Relaxed structures from a DFT study of the (22-43)[1-100] symmetric tilt grain boundary in hcp Os

They can include metastable forms and reference structures, such as a clean host or a free molecule. Learned potentials proposed many of the starting structures, and made any amorphous part.

One form of the boundary (Os80), relaxed in r2SCAN:
80
Lattice="4.7424 0 0 2.3712 9.562 0 0 0 25.3891" pbc="T T T"
Os 5.124 6.399 0.116
Os 4.331 8.936 0.439
Os 2.752 1.9 0.761
Os 1.957 4.432 1.039
Os 2.752 6.996 1.356
Os 6.707 9.539 1.689
Os 5.128 2.462 2.018
Os 4.324 4.982 2.217
Os 5.126 7.624 2.562
Os 1.963 0.553 3.015
Os 2.792 3.023 3.311
Os 1.931 5.582 3.431
Os 2.738 8.194 3.806
Os 4.326 1.11 4.354
Os 5.163 3.666 4.414
Os 4.286 6.208 4.498
Os 5.064 8.73 5.204
Os 1.957 1.727 5.678
Os 2.794 4.293 5.703
Os 1.923 6.763 5.76
Os 4.37 6.173 6.893
Os 4.313 0.992 7.02
Os 5.164 3.6 6.974
Os 2.822 8.113 7.667
Os 1.955 5.48 7.99
Os 2.808 2.94 8.056
Os 2.016 0.48 8.364
Os 5.183 7.522 8.884
Os 4.348 4.888 9.174
Os 5.151 2.364 9.363
Os 6.721 9.449 9.735
Os 2.789 6.895 10.066
Os 1.985 4.331 10.368
Os 2.771 1.8 10.619
Os 4.353 8.857 10.973
Os 5.156 6.313 11.279
Os 4.359 3.731 11.583
Os 0.408 1.206 11.898
Os 6.728 8.261 12.207
Os 2.779 5.726 12.506
Os 1.989 3.163 12.811
Os 2.782 0.626 13.134
Os 4.362 7.662 13.456
Os 5.157 5.13 13.734
Os 4.362 2.566 14.051
Os 0.407 0.023 14.383
Os 1.985 7.1 14.712
Os 2.789 4.58 14.911
Os 1.987 1.938 15.256
Os 5.15 9.009 15.71
Os 4.321 6.539 16.006
Os 5.182 3.98 16.125
Os 4.375 1.368 16.501
Os 2.788 8.452 17.049
Os 1.951 5.896 17.108
Os 2.828 3.354 17.193
Os 2.05 0.832 17.898
Os 4.32 5.269 18.398
Os 5.157 7.835 18.373
Os 5.19 2.799 18.454
Os 2.744 3.389 19.587
Os 1.95 5.962 19.669
Os 2.8 8.57 19.715
Os 4.292 1.449 20.361
Os 5.159 4.082 20.684
Os 4.305 6.622 20.751
Os 5.098 9.082 21.058
Os 1.93 2.04 21.579
Os 2.766 4.674 21.868
Os 1.963 7.198 22.058
Os 0.393 0.113 22.429
Os 4.325 2.667 22.76
Os 5.129 5.231 23.063
Os 4.343 7.762 23.314
Os 2.761 0.705 23.667
Os 1.958 3.249 23.973
Os 2.754 5.831 24.278
Os 6.706 8.356 24.592
Os 0.386 1.301 24.901
Os 4.335 3.836 25.2

One form of the boundary (Os80), relaxed in r2SCAN:
80
Lattice="4.7424 0 0 2.3712 9.562 0 0 0 25.389" pbc="T T T"
Os 5.126 5.831 0.136
Os 4.335 8.356 0.451
Os 2.757 1.301 0.76
Os 1.964 3.836 1.059
Os 2.753 6.398 1.364
Os 6.703 8.935 1.687
Os 5.123 1.9 2.009
Os 4.328 4.432 2.287
Os 5.123 6.996 2.604
Os 4.336 9.539 2.937
Os 2.757 2.462 3.266
Os 1.953 4.982 3.465
Os 2.755 7.624 3.81
Os 4.334 0.553 4.264
Os 5.164 3.023 4.559
Os 4.303 5.582 4.679
Os 5.109 8.194 5.054
Os 1.955 1.11 5.602
Os 2.792 3.666 5.662
Os 1.915 6.208 5.746
Os 2.693 8.73 6.452
Os 4.328 1.727 6.927
Os 5.165 4.293 6.951
Os 4.294 6.762 7.008
Os 1.998 6.174 8.141
Os 2.793 3.6 8.222
Os 1.942 0.992 8.268
Os 5.192 8.113 8.914
Os 4.326 5.481 9.238
Os 5.179 2.94 9.304
Os 4.387 0.48 9.612
Os 2.812 7.523 10.132
Os 1.977 4.888 10.422
Os 2.78 2.364 10.611
Os 4.35 9.449 10.982
Os 5.16 6.895 11.314
Os 4.356 4.331 11.616
Os 5.142 1.801 11.867
Os 6.724 8.858 12.221
Os 2.784 6.314 12.526
Os 1.988 3.731 12.831
Os 2.779 1.206 13.146
Os 4.356 8.261 13.455
Os 5.15 5.726 13.754
Os 4.36 3.164 14.059
Os 0.411 0.627 14.382
Os 1.99 7.662 14.704
Os 2.785 5.13 14.982
Os 1.99 2.566 15.299
Os 2.778 0.023 15.631
Os 4.356 7.1 15.96
Os 5.16 4.58 16.159
Os 4.358 1.938 16.504
Os 2.779 9.009 16.958
Os 1.95 6.539 17.254
Os 2.811 3.98 17.373
Os 2.004 1.368 17.749
Os 5.159 8.452 18.297
Os 5.199 3.354 18.441
Os 4.322 5.896 18.356
Os 4.421 0.832 19.147
Os 1.949 5.269 19.645
Os 2.786 7.835 19.621
Os 2.819 2.8 19.702
Os 5.116 3.388 20.835
Os 4.321 5.962 20.917
Os 5.171 8.57 20.963
Os 1.921 1.449 21.609
Os 2.787 4.081 21.932
Os 1.934 6.622 21.999
Os 2.727 9.082 22.306
Os 4.302 2.04 22.827
Os 5.137 4.674 23.116
Os 4.334 7.198 23.305
Os 2.764 0.113 23.677
Os 1.954 2.667 24.008
Os 2.758 5.231 24.311
Os 1.972 7.761 24.562
Os 0.39 0.704 24.915
Os 4.329 3.248 25.221

One form of the boundary (Os154), relaxed in r2SCAN:
154
Lattice="9.4848 0 0 -2.3712 9.562 0 0 0 24.3958" pbc="T T T"
Os -0.401 6.398 0.268
Os 4.335 6.405 0.277
Os 0.384 8.913 0.582
Os 5.133 8.898 0.616
Os 1.967 1.844 0.851
Os 6.714 1.845 0.854
Os 2.757 4.404 1.107
Os 7.495 4.423 1.147
Os 1.962 6.992 1.469
Os 6.714 6.982 1.527
Os -1.965 9.478 1.835
Os 2.778 9.456 1.87
Os -0.407 2.426 2.054
Os 4.333 2.419 2.055
Os 5.14 5.034 2.333
Os 0.378 5.049 2.359
Os -0.391 7.574 2.837
Os 4.35 7.557 2.867
Os 2.807 0.497 3.15
Os 7.546 0.481 3.169
Os 1.954 3.019 3.245
Os 6.683 3.041 3.254
Os 2.659 5.555 3.461
Os 7.51 5.622 3.61
Os 6.783 8.19 4.141
Os 2.002 8.084 4.164
Os 0.46 1.118 4.29
Os 5.159 1.136 4.27
Os -0.426 3.657 4.357
Os 4.319 3.716 4.363
Os 0.299 6.194 5.027
Os 4.297 8.858 5.494
Os 7.612 1.704 5.59
Os 2.804 1.758 5.569
Os 6.747 4.112 5.592
Os 1.934 4.22 5.599
Os 3.517 6.344 5.608
Os 5.854 6.392 5.602
Os -0.391 8.76 5.608
Os -0.379 3.698 6.796
Os 4.345 3.654 6.78
Os 0.445 1.112 6.873
Os 5.178 1.085 6.868
Os 1.967 8.01 7
Os 6.833 8.156 7.043
Os 7.537 5.574 7.563
Os 2.706 5.504 7.741
Os 1.97 2.982 7.917
Os 6.698 2.981 7.897
Os 7.556 0.438 7.972
Os 2.814 0.458 7.978
Os -0.361 7.55 8.289
Os 4.373 7.502 8.302
Os 5.168 4.987 8.814
Os 0.418 4.984 8.863
Os -0.403 2.381 9.094
Os 4.355 2.369 9.095
Os -1.95 9.438 9.321
Os 2.788 9.404 9.268
Os 6.724 6.943 9.647
Os 1.976 6.941 9.69
Os 7.513 4.379 10.01
Os 2.778 4.336 10.072
Os 1.984 1.796 10.309
Os 6.725 1.799 10.301
Os 5.146 8.854 10.539
Os 0.393 8.857 10.554
Os -0.398 6.352 10.905
Os 4.358 6.361 10.878
Os 0.404 3.767 11.225
Os 5.156 3.776 11.211
Os 4.347 1.207 11.516
Os 9.09 1.229 11.538
Os -1.963 8.298 11.817
Os 2.776 8.289 11.823
Os 6.724 5.752 12.125
Os 1.982 5.748 12.155
Os 2.778 3.157 12.475
Os 7.514 3.164 12.466
Os 6.729 0.649 12.78
Os 1.981 0.664 12.814
Os 5.147 7.718 13.049
Os 0.4 7.717 13.052
Os -0.381 5.139 13.345
Os 4.356 5.158 13.305
Os 0.4 2.58 13.725
Os 5.151 2.57 13.667
Os 9.078 0.084 14.033
Os 4.336 0.106 14.068
Os 2.78 7.143 14.253
Os 7.521 7.136 14.252
Os 1.974 4.528 14.531
Os 6.736 4.513 14.557
Os 7.504 1.988 15.035
Os 2.764 2.005 15.065
Os 4.306 9.065 15.348
Os 5.159 6.543 15.443
Os -0.432 9.081 15.367
Os 0.431 6.521 15.451
Os 4.454 4.007 15.658
Os -0.397 3.94 15.808
Os 0.33 1.372 16.339
Os 5.112 1.478 16.361
Os 1.954 8.426 16.468
Os 6.654 8.444 16.488
Os 2.795 5.846 16.56
Os 7.54 5.905 16.555
Os 6.814 3.368 17.225
Os 2.816 0.704 17.692
Os 7.504 0.802 17.806
Os 1.259 3.17 17.8
Os 3.596 3.218 17.806
Os 5.179 5.342 17.797
Os 0.367 5.45 17.79
Os 4.309 7.804 17.767
Os -0.499 7.858 17.788
Os 2.768 5.908 18.978
Os 7.493 5.864 18.994
Os 6.669 8.45 19.071
Os 1.935 8.477 19.066
Os 0.28 1.406 19.241
Os 5.146 1.552 19.198
Os -0.424 3.988 19.761
Os 4.407 4.058 19.939
Os 0.415 6.581 20.095
Os 5.144 6.58 20.115
Os -0.442 9.124 20.17
Os 4.299 9.104 20.176
Os 7.474 2.012 20.487
Os 2.74 2.06 20.499
Os 1.945 4.575 21.012
Os 6.695 4.578 21.061
Os 2.759 7.193 21.293
Os 7.517 7.181 21.292
Os 9.064 0.124 21.519
Os 4.326 0.158 21.466
Os 0.39 2.619 21.845
Os 5.138 2.621 21.888
Os -0.4 5.183 22.208
Os 4.336 5.226 22.27
Os 0.388 7.763 22.499
Os 5.129 7.766 22.507
Os 1.967 0.708 22.737
Os 6.721 0.705 22.752
Os 2.755 3.201 23.076
Os 7.512 3.21 23.103
Os 1.958 5.786 23.409
Os 6.71 5.795 23.423
Os -1.976 8.333 23.736
Os 2.766 8.355 23.713
Os 4.337 1.273 24.021
Os 9.076 1.264 24.015
Os 0.39 3.81 24.323
Os 5.132 3.814 24.352

One form of the boundary (Os78), relaxed in r2SCAN:
78
Lattice="4.7424 0 0 2.3712 9.562 0 0 0 24.7618" pbc="T T T"
Os 1.848 6.289 0.165
Os 2.638 8.807 0.51
Os 4.242 1.734 0.787
Os 5.022 4.264 0.982
Os 4.203 6.872 1.36
Os 5.03 9.364 1.76
Os 1.876 2.304 2.023
Os 2.695 4.895 2.224
Os 1.856 7.449 2.721
Os 0.284 0.445 3.098
Os 4.25 2.922 3.234
Os 5.049 5.395 3.314
Os 4.133 8.027 3.817
Os 2.712 1.02 4.266
Os 1.973 3.64 4.357
Os 5.46 6.666 5.345
Os 4.373 4.291 5.549
Os 0.455 1.797 5.61
Os 6.914 8.811 5.866
Os 2.971 6.278 6.377
Os 2.04 3.702 6.795
Os 2.883 1.169 6.897
Os 4.483 8.214 7.248
Os 5.288 5.644 7.701
Os 4.417 3.07 7.93
Os 0.512 0.576 8.1
Os 2.119 7.653 8.477
Os 2.914 5.097 8.852
Os 2.079 2.507 9.155
Os 5.261 9.56 9.409
Os 4.474 7.059 9.742
Os 5.257 4.482 10.101
Os 4.465 1.932 10.379
Os 2.878 8.986 10.673
Os 2.108 6.456 10.963
Os 2.894 3.882 11.283
Os 2.093 1.343 11.615
Os 5.254 8.407 11.926
Os 4.451 5.862 12.235
Os 5.266 3.273 12.546
Os 4.476 0.755 12.89
Os 2.871 7.828 13.168
Os 2.091 5.298 13.363
Os 2.911 2.69 13.741
Os 2.083 0.198 14.141
Os 5.238 7.258 14.404
Os 4.418 4.667 14.605
Os 5.258 2.113 15.102
Os 6.83 9.117 15.479
Os 2.863 6.64 15.615
Os 2.065 4.167 15.694
Os 2.98 1.535 16.198
Os 4.402 8.542 16.647
Os 5.141 5.922 16.738
Os 1.654 2.896 17.726
Os 2.741 5.271 17.93
Os 6.658 7.765 17.991
Os 0.199 0.751 18.247
Os 4.143 3.284 18.758
Os 5.073 5.861 19.176
Os 4.231 8.393 19.278
Os 2.63 1.348 19.629
Os 1.826 3.918 20.082
Os 2.697 6.492 20.311
Os 6.601 8.986 20.481
Os 4.994 1.909 20.857
Os 4.199 4.465 21.233
Os 5.034 7.055 21.536
Os 1.853 0.002 21.79
Os 2.64 2.503 22.123
Os 1.857 5.08 22.482
Os 2.648 7.631 22.759
Os 4.236 0.576 23.054
Os 5.005 3.106 23.344
Os 4.22 5.68 23.664
Os 5.02 8.219 23.996
Os 1.859 1.155 24.307
Os 2.662 3.7 24.616

One form of the boundary (Os158), relaxed in r2SCAN:
158
Lattice="9.4848 0 0 2.3712 9.562 0 0 0 25.1194" pbc="T T T"
Os 3.903 2.855 0.216
Os 8.642 2.864 0.207
Os 3.118 5.376 0.539
Os 7.855 5.379 0.511
Os 3.899 7.912 0.842
Os 8.639 7.913 0.822
Os 0.739 0.923 1.145
Os 5.484 0.916 1.137
Os 1.535 3.456 1.455
Os 6.278 3.453 1.455
Os 5.483 5.953 1.778
Os 10.23 5.966 1.76
Os 6.282 8.505 2.104
Os 11.024 8.486 2.06
Os 3.101 1.517 2.4
Os 7.852 1.512 2.376
Os 3.898 4.039 2.736
Os 8.651 4.06 2.681
Os 3.127 6.546 3.031
Os 7.865 6.551 3.033
Os 3.911 9.077 3.26
Os 8.642 9.077 3.256
Os 0.724 2.099 3.571
Os 5.467 2.086 3.601
Os 1.562 4.616 3.932
Os 6.271 4.64 3.957
Os 5.488 7.13 4.293
Os 10.237 7.096 4.272
Os 3.935 0.124 4.493
Os 8.683 0.079 4.46
Os 7.816 2.722 4.76
Os 3.105 2.682 4.935
Os 3.893 5.24 5.329
Os 8.618 5.24 5.31
Os 3.108 7.703 5.54
Os 7.839 7.724 5.549
Os 1.544 0.649 5.609
Os 6.336 0.642 5.604
Os 5.382 3.275 6.004
Os 10.165 3.316 5.969
Os 1.587 5.776 6.579
Os 6.313 5.791 6.559
Os 10.245 8.353 6.629
Os 8.628 1.356 6.701
Os 5.549 8.436 6.665
Os 1.777 1.958 7.745
Os 6.383 2.025 7.768
Os 8.73 6.534 7.947
Os 3.981 6.557 7.907
Os 3.153 9.085 7.88
Os 7.908 9.109 7.876
Os 3.279 4.017 8.312
Os 8.041 3.967 8.304
Os 4.006 1.437 8.802
Os 8.821 1.473 9.048
Os 5.535 8.457 9.142
Os 10.289 8.467 9.15
Os 1.636 5.923 9.227
Os 6.38 5.911 9.233
Os 0.867 3.43 9.7
Os 5.571 3.416 9.714
Os 1.653 0.835 10.097
Os 6.416 0.82 10.099
Os 3.167 7.835 10.269
Os 7.916 7.827 10.259
Os 8.739 5.349 10.506
Os 4.003 5.358 10.513
Os 3.233 2.844 10.897
Os 7.944 2.877 10.963
Os 8.746 0.239 11.314
Os 4.025 0.275 11.251
Os 5.58 7.279 11.532
Os 10.312 7.261 11.527
Os 1.638 4.763 11.823
Os 6.368 4.787 11.838
Os 0.839 2.249 12.168
Os 5.583 2.249 12.154
Os 4.008 9.243 12.486
Os 8.741 9.245 12.497
Os 3.214 6.698 12.767
Os 7.953 6.707 12.776
Os 4.001 4.183 13.071
Os 8.738 4.186 13.099
Os 3.217 1.649 13.381
Os 7.956 1.65 13.402
Os 6.372 8.646 13.696
Os 11.117 8.639 13.705
Os 5.578 6.109 14.015
Os 10.321 6.106 14.015
Os 1.626 3.596 14.32
Os 6.373 3.609 14.337
Os 0.832 1.076 14.62
Os 5.574 1.057 14.663
Os 4.004 8.05 14.935
Os 8.755 8.045 14.959
Os 3.205 5.502 15.241
Os 7.958 5.523 15.296
Os 3.991 3.011 15.592
Os 8.729 3.016 15.591
Os 3.214 0.485 15.816
Os 7.945 0.485 15.82
Os 11.132 7.463 16.131
Os 6.389 7.476 16.16
Os 5.585 4.922 16.517
Os 10.294 4.946 16.492
Os 1.619 2.466 16.831
Os 6.368 2.432 16.853
Os 3.173 9.483 17.02
Os 7.921 9.438 17.052
Os 4.04 6.84 17.319
Os 8.751 6.88 17.495
Os 3.238 4.322 17.87
Os 7.963 4.322 17.888
Os 4.017 1.838 18.108
Os 8.748 1.859 18.1
Os 5.52 8.92 18.164
Os 10.312 8.913 18.169
Os 1.691 6.246 18.529
Os 6.474 6.287 18.564
Os 5.543 3.771 19.119
Os 10.269 3.786 19.139
Os 6.307 1.126 19.225
Os 1.611 1.209 19.189
Os 3.228 8.206 19.261
Os 5.473 7.537 20.327
Os 10.079 7.604 20.305
Os 3.948 0.453 20.436
Os 8.703 0.477 20.439
Os 3.126 3.028 20.506
Os 7.875 3.005 20.466
Os 8.577 5.545 20.872
Os 3.815 5.595 20.863
Os 7.85 8.125 21.362
Os 3.035 8.089 21.608
Os 1.567 1.095 21.709
Os 6.321 1.105 21.701
Os 10.22 3.639 21.787
Os 5.476 3.651 21.793
Os 6.285 6.147 22.273
Os 10.989 6.132 22.26
Os 5.44 8.742 22.659
Os 10.203 8.727 22.657
Os 3.94 1.735 22.818
Os 8.689 1.727 22.829
Os 3.117 4.213 23.066
Os 7.853 4.204 23.073
Os 3.911 6.685 23.523
Os 8.622 6.718 23.457
Os 7.831 9.287 23.811
Os 3.11 9.323 23.874
Os 1.544 2.301 24.087
Os 6.276 2.283 24.092
Os 5.488 4.775 24.398
Os 10.218 4.799 24.383
Os 6.273 7.313 24.714
Os 11.017 7.313 24.727
Os 7.848 0.319 25.046
Os 3.115 0.317 25.056

The cleaved cell (Os80), relaxed in r2SCAN:
80
Lattice="4.7424 0 0 2.3712 9.562 0 0 0 38.3891" pbc="T T F"
Os 4.344 6.012 7.005
Os 5.16 3.537 7.303
Os 4.374 1.041 7.61
Os 2.829 8.102 7.811
Os 2.035 5.545 8.001
Os 2.744 2.98 8.339
Os 2.025 0.448 8.659
Os 5.188 7.455 8.899
Os 4.352 4.888 9.3
Os 5.192 2.358 9.643
Os 6.72 9.395 9.944
Os 2.771 6.871 10.195
Os 2.007 4.335 10.529
Os 2.783 1.793 10.836
Os 4.369 8.809 11.132
Os 5.159 6.282 11.44
Os 4.368 3.724 11.775
Os 0.417 1.173 12.096
Os 6.736 8.224 12.393
Os 2.787 5.718 12.671
Os 1.995 3.159 12.989
Os 2.788 0.594 13.316
Os 4.364 7.641 13.64
Os 5.163 5.125 13.912
Os 4.373 2.542 14.231
Os 2.783 9.56 14.573
Os 1.991 7.084 14.893
Os 2.796 4.564 15.088
Os 1.991 1.923 15.436
Os 5.162 8.993 15.891
Os 4.323 6.521 16.183
Os 5.188 3.967 16.306
Os 4.383 1.358 16.686
Os 2.788 8.438 17.222
Os 1.953 5.885 17.289
Os 2.835 3.341 17.371
Os 2.043 0.82 18.071
Os 5.16 7.831 18.546
Os 5.185 2.79 18.648
Os 4.319 5.266 18.581
Os 2.728 3.408 19.765
Os 1.946 5.973 19.847
Os 2.798 8.59 19.887
Os 4.28 1.472 20.554
Os 5.153 4.105 20.872
Os 4.299 6.637 20.926
Os 5.093 9.101 21.221
Os 1.923 2.065 21.762
Os 2.762 4.694 22.053
Os 1.955 7.219 22.231
Os 0.391 0.13 22.611
Os 4.319 2.686 22.952
Os 5.122 5.256 23.25
Os 4.338 7.78 23.479
Os 2.755 0.713 23.835
Os 1.951 3.272 24.152
Os 2.755 5.855 24.462
Os 6.7 8.361 24.77
Os 0.374 1.314 25.085
Os 4.332 3.886 25.4
Os 5.117 6.427 25.697
Os 4.334 8.933 25.993
Os 2.748 1.908 26.289
Os 1.956 4.453 26.616
Os 2.754 6.996 26.953
Os 6.702 9.534 27.262
Os 5.115 2.519 27.558
Os 4.342 5.054 27.859
Os 5.105 7.596 28.187
Os 1.939 0.559 28.441
Os 2.783 3.077 28.751
Os 1.939 5.611 29.089
Os 2.778 8.172 29.486
Os 4.359 1.169 29.733
Os 5.076 3.704 30.049
Os 4.364 6.265 30.384
Os 5.162 8.818 30.574
Os 1.963 1.759 30.779
Os 2.748 4.259 31.088
Os 1.935 6.735 31.384

The cleaved cell (Os80, net moment 1.2 μB), relaxed in r2SCAN:
80
Lattice="4.7424 0 0 2.3712 9.562 0 0 0 38.3891" pbc="T T F"
Os 4.295 6.057 6.725
Os 2.921 8.012 7.511
Os 2.022 5.543 7.772
Os 2.758 2.99 8.18
Os 1.941 0.53 8.434
Os 5.219 7.519 8.593
Os 4.396 4.958 8.951
Os 5.112 2.433 9.261
Os 6.698 9.457 9.56
Os 2.781 6.906 9.865
Os 1.968 4.352 10.197
Os 2.804 1.838 10.552
Os 4.368 8.858 10.823
Os 5.16 6.326 11.119
Os 4.374 3.783 11.439
Os 0.411 1.249 11.743
Os 6.728 8.278 12.035
Os 2.784 5.749 12.336
Os 1.986 3.193 12.676
Os 2.783 0.638 12.999
Os 4.364 7.695 13.308
Os 5.16 5.184 13.584
Os 4.369 2.591 13.9
Os 0.409 0.045 14.227
Os 1.987 7.135 14.564
Os 2.796 4.613 14.759
Os 1.989 1.969 15.11
Os 5.154 9.039 15.564
Os 4.324 6.567 15.852
Os 5.188 4.016 15.977
Os 4.381 1.4 16.348
Os 2.789 8.484 16.894
Os 2.831 3.386 17.042
Os 1.956 5.929 16.96
Os 2.055 0.863 17.75
Os 4.321 5.298 18.248
Os 5.159 7.867 18.228
Os 5.187 2.827 18.306
Os 2.74 3.425 19.436
Os 1.95 5.993 19.516
Os 2.798 8.607 19.561
Os 4.292 1.492 20.214
Os 5.16 4.122 20.537
Os 4.304 6.659 20.598
Os 5.101 9.121 20.891
Os 1.93 2.081 21.434
Os 2.765 4.711 21.722
Os 1.963 7.241 21.894
Os 0.394 0.15 22.275
Os 4.325 2.703 22.62
Os 5.129 5.273 22.916
Os 4.341 7.798 23.147
Os 2.76 0.737 23.513
Os 1.957 3.293 23.827
Os 2.757 5.867 24.125
Os 6.707 8.38 24.426
Os 0.382 1.339 24.75
Os 4.336 3.895 25.071
Os 5.12 6.437 25.365
Os 4.337 8.96 25.673
Os 2.751 1.949 25.977
Os 1.964 4.486 26.288
Os 2.757 7.003 26.594
Os 6.703 9.534 26.898
Os 5.124 2.532 27.229
Os 4.338 5.072 27.548
Os 5.117 7.61 27.855
Os 1.973 0.587 28.14
Os 2.741 3.133 28.467
Os 1.941 5.657 28.738
Os 2.786 8.172 29.046
Os 4.316 1.141 29.368
Os 5.151 3.708 29.761
Os 4.363 6.267 30.031
Os 5.083 8.802 30.34
Os 1.992 1.796 30.661
Os 2.795 4.348 30.863
Os 1.966 6.854 31.075
Os 2.75 9.362 31.375
Os 4.304 2.274 31.664
